Relaxed structures from a DFT study of ClF3 adsorbed on bare Rh(111)

They can include metastable forms and reference structures, such as a clean host or a free molecule. Learned potentials proposed many of the starting structures, and made any amorphous part.

A slab (ClF3Rh64), relaxed in r2SCAN+rVV10 with the first 32 atoms held:
68
Lattice="10.7142 0 0 -5.3571 9.2788 0 0 0 27" pbc="T T F"
Rh 0 1.546 5
Rh 2.679 1.546 5
Rh 5.357 1.546 5
Rh 8.036 1.546 5
Rh -1.339 3.866 5
Rh 1.339 3.866 5
Rh 4.018 3.866 5
Rh 6.696 3.866 5
Rh -2.679 6.186 5
Rh 0 6.186 5
Rh 2.679 6.186 5
Rh 5.357 6.186 5
Rh -4.018 8.506 5
Rh -1.339 8.506 5
Rh 1.339 8.506 5
Rh 4.018 8.506 5
Rh 1.339 0.773 7.187
Rh 4.018 0.773 7.187
Rh 6.696 0.773 7.187
Rh 9.375 0.773 7.187
Rh 0 3.093 7.187
Rh 2.679 3.093 7.187
Rh 5.357 3.093 7.187
Rh 8.036 3.093 7.187
Rh -1.339 5.413 7.187
Rh 1.339 5.413 7.187
Rh 4.018 5.413 7.187
Rh 6.696 5.413 7.187
Rh -2.679 7.732 7.187
Rh 0 7.732 7.187
Rh 2.679 7.732 7.187
Rh 5.357 7.732 7.187
Rh 2.675 0.004 9.322
Rh 8.032 0.012 9.344
Rh 1.332 2.321 9.317
Rh 6.704 2.311 9.349
Rh -0.002 4.637 9.325
Rh 5.355 4.628 9.324
Rh -1.342 6.959 9.318
Rh 1.339 6.962 9.328
Rh 4.014 6.961 9.327
Rh 6.691 6.964 9.329
Rh 5.332 0.001 9.396
Rh 3.999 2.307 9.37
Rh 9.381 2.298 9.384
Rh 2.693 4.627 9.35
Rh 8.019 4.649 9.391
Rh -5.341 9.27 9.362
Rh 5.344 1.509 11.52
Rh 8.061 1.523 11.529
Rh 0.001 1.578 11.52
Rh 2.647 1.568 11.504
Rh -1.334 3.884 11.486
Rh 1.321 3.908 11.475
Rh 3.977 3.896 11.52
Rh 6.716 3.893 11.518
Rh -2.672 6.161 11.502
Rh 0.022 6.175 11.476
Rh 2.668 6.195 11.485
Rh 5.323 6.199 11.473
Rh -4.054 8.478 11.477
Rh -1.314 8.495 11.505
Rh 1.34 8.483 11.488
Rh 3.995 8.474 11.485
F 1.341 1.302 13.146
F -2.614 7.694 13.06
Cl 5.337 3.108 13.331
F 8.083 1.366 13.453

A slab (ClF3Rh64), relaxed in r2SCAN+rVV10 with the first 32 atoms held:
68
Lattice="10.7142 0 0 -5.3571 9.2788 0 0 0 27" pbc="T T F"
Rh 0 1.546 5
Rh 2.679 1.546 5
Rh 5.357 1.546 5
Rh 8.036 1.546 5
Rh -1.339 3.866 5
Rh 1.339 3.866 5
Rh 4.018 3.866 5
Rh 6.696 3.866 5
Rh -2.679 6.186 5
Rh 0 6.186 5
Rh 2.679 6.186 5
Rh 5.357 6.186 5
Rh -4.018 8.506 5
Rh -1.339 8.506 5
Rh 1.339 8.506 5
Rh 4.018 8.506 5
Rh 1.339 0.773 7.187
Rh 4.018 0.773 7.187
Rh 6.696 0.773 7.187
Rh 9.375 0.773 7.187
Rh 0 3.093 7.187
Rh 2.679 3.093 7.187
Rh 5.357 3.093 7.187
Rh 8.036 3.093 7.187
Rh -1.339 5.413 7.187
Rh 1.339 5.413 7.187
Rh 4.018 5.413 7.187
Rh 6.696 5.413 7.187
Rh -2.679 7.732 7.187
Rh 0 7.732 7.187
Rh 2.679 7.732 7.187
Rh 5.357 7.732 7.187
Rh 2.668 0.002 9.339
Rh 5.358 0.004 9.328
Rh 1.335 2.32 9.326
Rh 6.699 2.336 9.342
Rh 9.371 2.321 9.336
Rh -0.007 4.639 9.325
Rh 2.683 4.645 9.315
Rh -1.344 6.953 9.335
Rh 6.686 6.959 9.327
Rh 2.692 9.276 9.34
Rh 4.015 2.35 9.361
Rh 5.361 4.647 9.366
Rh 8.025 4.646 9.363
Rh 1.362 6.948 9.366
Rh 4.025 6.965 9.367
Rh 5.355 9.273 9.362
Rh 2.675 1.546 11.478
Rh 5.341 1.539 11.478
Rh 8.025 1.548 11.484
Rh 0.006 1.566 11.482
Rh 3.97 3.849 11.518
Rh 6.705 3.837 11.514
Rh -1.322 3.869 11.484
Rh 1.3 3.855 11.469
Rh -2.649 6.193 11.534
Rh -0.012 6.192 11.483
Rh 2.633 6.172 11.516
Rh 5.379 6.208 11.501
Rh -3.998 8.536 11.531
Rh -1.317 8.522 11.47
Rh 1.312 8.511 11.483
Rh 3.986 8.536 11.515
F 3.502 5.126 13.136
F 6.7 3.685 13.434
Cl -3.97 6.993 13.372
F 3.835 8.694 13.429

A slab (ClF3Rh64), relaxed in r2SCAN+rVV10 with the first 32 atoms held:
68
Lattice="10.7142 0 0 -5.3571 9.2788 0 0 0 27" pbc="T T F"
Rh 0 1.546 5
Rh 2.679 1.546 5
Rh 5.357 1.546 5
Rh 8.036 1.546 5
Rh -1.339 3.866 5
Rh 1.339 3.866 5
Rh 4.018 3.866 5
Rh 6.696 3.866 5
Rh -2.679 6.186 5
Rh 0 6.186 5
Rh 2.679 6.186 5
Rh 5.357 6.186 5
Rh -4.018 8.506 5
Rh -1.339 8.506 5
Rh 1.339 8.506 5
Rh 4.018 8.506 5
Rh 1.339 0.773 7.187
Rh 4.018 0.773 7.187
Rh 6.696 0.773 7.187
Rh 9.375 0.773 7.187
Rh 0 3.093 7.187
Rh 2.679 3.093 7.187
Rh 5.357 3.093 7.187
Rh 8.036 3.093 7.187
Rh -1.339 5.413 7.187
Rh 1.339 5.413 7.187
Rh 4.018 5.413 7.187
Rh 6.696 5.413 7.187
Rh -2.679 7.732 7.187
Rh 0 7.732 7.187
Rh 2.679 7.732 7.187
Rh 5.357 7.732 7.187
Rh 0.008 0 9.332
Rh 2.673 0 9.339
Rh 5.355 0.003 9.325
Rh 8.041 0.002 9.316
Rh 9.371 2.324 9.327
Rh -0.007 4.639 9.326
Rh 2.682 4.643 9.312
Rh -1.341 6.952 9.335
Rh 6.691 6.958 9.323
Rh 1.317 2.309 9.364
Rh 6.719 2.325 9.374
Rh 4.018 2.35 9.362
Rh 5.364 4.642 9.366
Rh 8.027 4.647 9.362
Rh 1.36 6.948 9.367
Rh 4.025 6.976 9.383
Rh 2.687 1.542 11.482
Rh 5.339 1.539 11.481
Rh 0.025 1.571 11.503
Rh 8.008 1.55 11.496
Rh 6.704 3.843 11.522
Rh -1.321 3.894 11.482
Rh 1.308 3.862 11.469
Rh 3.974 3.853 11.518
Rh -2.651 6.198 11.534
Rh -0.007 6.195 11.484
Rh 2.64 6.171 11.524
Rh 5.375 6.215 11.498
Rh -3.986 8.526 11.524
Rh -1.312 8.523 11.473
Rh 1.313 8.498 11.478
Rh 3.988 8.51 11.486
F 9.357 0.771 13.059
F 3.459 5.101 13.155
F 6.742 3.767 13.444
Cl -3.999 7.001 13.38

A slab (ClF3Rh64), relaxed in r2SCAN+rVV10 with the first 32 atoms held:
68
Lattice="10.7142 0 0 -5.3571 9.2788 0 0 0 27" pbc="T T F"
Rh 0 1.546 5
Rh 2.679 1.546 5
Rh 5.357 1.546 5
Rh 8.036 1.546 5
Rh -1.339 3.866 5
Rh 1.339 3.866 5
Rh 4.018 3.866 5
Rh 6.696 3.866 5
Rh -2.679 6.186 5
Rh 0 6.186 5
Rh 2.679 6.186 5
Rh 5.357 6.186 5
Rh -4.018 8.506 5
Rh -1.339 8.506 5
Rh 1.339 8.506 5
Rh 4.018 8.506 5
Rh 1.339 0.773 7.187
Rh 4.018 0.773 7.187
Rh 6.696 0.773 7.187
Rh 9.375 0.773 7.187
Rh 0 3.093 7.187
Rh 2.679 3.093 7.187
Rh 5.357 3.093 7.187
Rh 8.036 3.093 7.187
Rh -1.339 5.413 7.187
Rh 1.339 5.413 7.187
Rh 4.018 5.413 7.187
Rh 6.696 5.413 7.187
Rh -2.679 7.732 7.187
Rh 0 7.732 7.187
Rh 2.679 7.732 7.187
Rh 5.357 7.732 7.187
Rh 5.358 0.019 9.349
Rh 10.71 0.003 9.32
Rh 1.332 2.319 9.317
Rh 6.705 2.318 9.349
Rh 5.357 4.635 9.324
Rh -1.341 6.96 9.318
Rh 1.341 6.963 9.318
Rh 4.016 6.965 9.329
Rh 8.011 -0.001 9.381
Rh 4.001 2.313 9.366
Rh 9.384 2.3 9.377
Rh 2.694 4.632 9.353
Rh 8.018 4.63 9.355
Rh -0.001 4.667 9.364
Rh -4.021 6.982 9.365
Rh -2.657 9.268 9.352
Rh 5.346 1.532 11.506
Rh 8.06 1.536 11.532
Rh -0.013 1.567 11.493
Rh 2.662 1.557 11.488
Rh -1.335 3.885 11.483
Rh 1.329 3.892 11.48
Rh 3.974 3.897 11.524
Rh 6.725 3.898 11.515
Rh -2.695 6.177 11.48
Rh -0.006 6.157 11.5
Rh 2.693 6.179 11.479
Rh 5.349 6.212 11.481
Rh -4.029 8.474 11.5
Rh -1.352 8.498 11.488
Rh 1.358 8.503 11.496
Rh 4.007 8.476 11.482
F 1.312 0.785 13.066
F -0.016 7.732 13.064
Cl 5.334 3.116 13.333
F 8.12 1.449 13.458

A slab (ClF3Rh64), relaxed in rev-vdW-DF2 with the first 32 atoms held:
68
Lattice="10.7806 0 0 -5.3903 9.3363 0 0 0 27.1674" pbc="T T F"
Rh 0 1.556 5.031
Rh 2.696 1.556 5.031
Rh 5.39 1.556 5.031
Rh 8.086 1.556 5.031
Rh -1.347 3.89 5.031
Rh 1.347 3.89 5.031
Rh 4.043 3.89 5.031
Rh 6.737 3.89 5.031
Rh -2.696 6.224 5.031
Rh 0 6.224 5.031
Rh 2.696 6.224 5.031
Rh 5.39 6.224 5.031
Rh -4.043 8.559 5.031
Rh -1.347 8.559 5.031
Rh 1.347 8.559 5.031
Rh 4.043 8.559 5.031
Rh 1.347 0.778 7.232
Rh 4.043 0.778 7.232
Rh 6.737 0.778 7.232
Rh 9.433 0.778 7.232
Rh 0 3.112 7.232
Rh 2.696 3.112 7.232
Rh 5.39 3.112 7.232
Rh 8.086 3.112 7.232
Rh -1.347 5.447 7.232
Rh 1.347 5.447 7.232
Rh 4.043 5.447 7.232
Rh 6.738 5.447 7.232
Rh -2.696 7.78 7.232
Rh 0 7.78 7.232
Rh 2.696 7.78 7.232
Rh 5.39 7.78 7.232
Rh 2.694 -0.001 9.381
Rh 8.083 0.004 9.385
Rh 4.057 2.326 9.412
Rh 6.736 2.333 9.386
Rh 9.417 2.326 9.402
Rh 1.348 2.356 9.413
Rh -0.002 4.669 9.383
Rh 2.691 4.665 9.385
Rh 5.397 4.672 9.383
Rh -4.039 7.004 9.384
Rh -1.325 6.992 9.416
Rh 1.346 7.021 9.406
Rh 4.023 6.994 9.416
Rh -0.019 9.331 9.423
Rh 0.024 0.014 9.454
Rh -2.674 4.678 9.456
Rh 1.388 3.88 11.541
Rh 4.064 3.895 11.548
Rh 5.374 6.213 11.549
Rh -0.013 1.548 11.597
Rh 2.699 1.571 11.55
Rh 5.347 1.589 11.596
Rh 8.086 1.56 11.561
Rh -1.379 3.877 11.588
Rh 6.715 3.923 11.556
Rh -2.705 6.198 11.578
Rh -0.004 6.232 11.561
Rh 2.726 6.239 11.573
Rh 1.355 8.543 11.579
Rh 4.063 8.536 11.553
Rh -4.068 8.58 11.575
Rh -1.361 8.57 11.561
F -0.462 2.848 13.237
F 1.338 5.559 13.164
F -2.753 7.765 13.169
Cl 6.73 0.787 13.421

A slab (ClF3Rh64), relaxed in vdW-DF2 with the first 32 atoms held:
68
Lattice="11.1738 0 0 -5.5869 9.6768 0 0 0 28.1583" pbc="T T F"
Rh 0 1.612 5.215
Rh 2.794 1.612 5.215
Rh 5.587 1.612 5.215
Rh 8.381 1.612 5.215
Rh -1.396 4.032 5.215
Rh 1.396 4.032 5.215
Rh 4.19 4.032 5.215
Rh 6.983 4.032 5.215
Rh -2.794 6.451 5.215
Rh 0 6.451 5.215
Rh 2.794 6.451 5.215
Rh 5.587 6.451 5.215
Rh -4.19 8.871 5.215
Rh -1.396 8.871 5.215
Rh 1.396 8.871 5.215
Rh 4.19 8.871 5.215
Rh 1.396 0.806 7.495
Rh 4.19 0.806 7.495
Rh 6.983 0.806 7.495
Rh 9.777 0.806 7.495
Rh 0 3.226 7.495
Rh 2.794 3.226 7.495
Rh 5.587 3.226 7.495
Rh 8.381 3.226 7.495
Rh -1.396 5.645 7.495
Rh 1.396 5.645 7.495
Rh 4.19 5.645 7.495
Rh 6.983 5.645 7.495
Rh -2.794 8.064 7.495
Rh 0 8.064 7.495
Rh 2.794 8.064 7.495
Rh 5.587 8.064 7.495
Rh 8.378 0.004 9.721
Rh 6.983 2.417 9.72
Rh 9.756 2.408 9.745
Rh -0.002 4.839 9.72
Rh 2.786 4.835 9.721
Rh 5.596 4.843 9.716
Rh -4.184 7.259 9.719
Rh 1.395 7.282 9.75
Rh -2.794 9.674 9.716
Rh 0.035 0.015 9.805
Rh 1.396 2.445 9.754
Rh 4.211 2.408 9.758
Rh -2.764 4.849 9.809
Rh -1.368 7.243 9.762
Rh 4.169 7.247 9.758
Rh -0.022 9.669 9.766
Rh -0.01 1.588 12.028
Rh 2.801 1.63 11.969
Rh 8.382 1.617 11.973
Rh 5.536 1.656 12.021
Rh -1.445 4.024 12.021
Rh 1.455 4.011 11.955
Rh 4.217 4.039 11.967
Rh 6.956 4.067 11.971
Rh -2.804 6.405 12.007
Rh 5.57 6.436 11.965
Rh -0.015 6.466 11.987
Rh 2.847 6.476 11.998
Rh 1.406 8.85 11.996
Rh 4.215 8.844 11.969
Rh -4.227 8.903 12.004
Rh -1.398 8.893 11.975
F 1.387 5.79 13.596
F -2.892 8.046 13.603
F -0.468 2.964 13.676
Cl 6.971 0.821 13.939
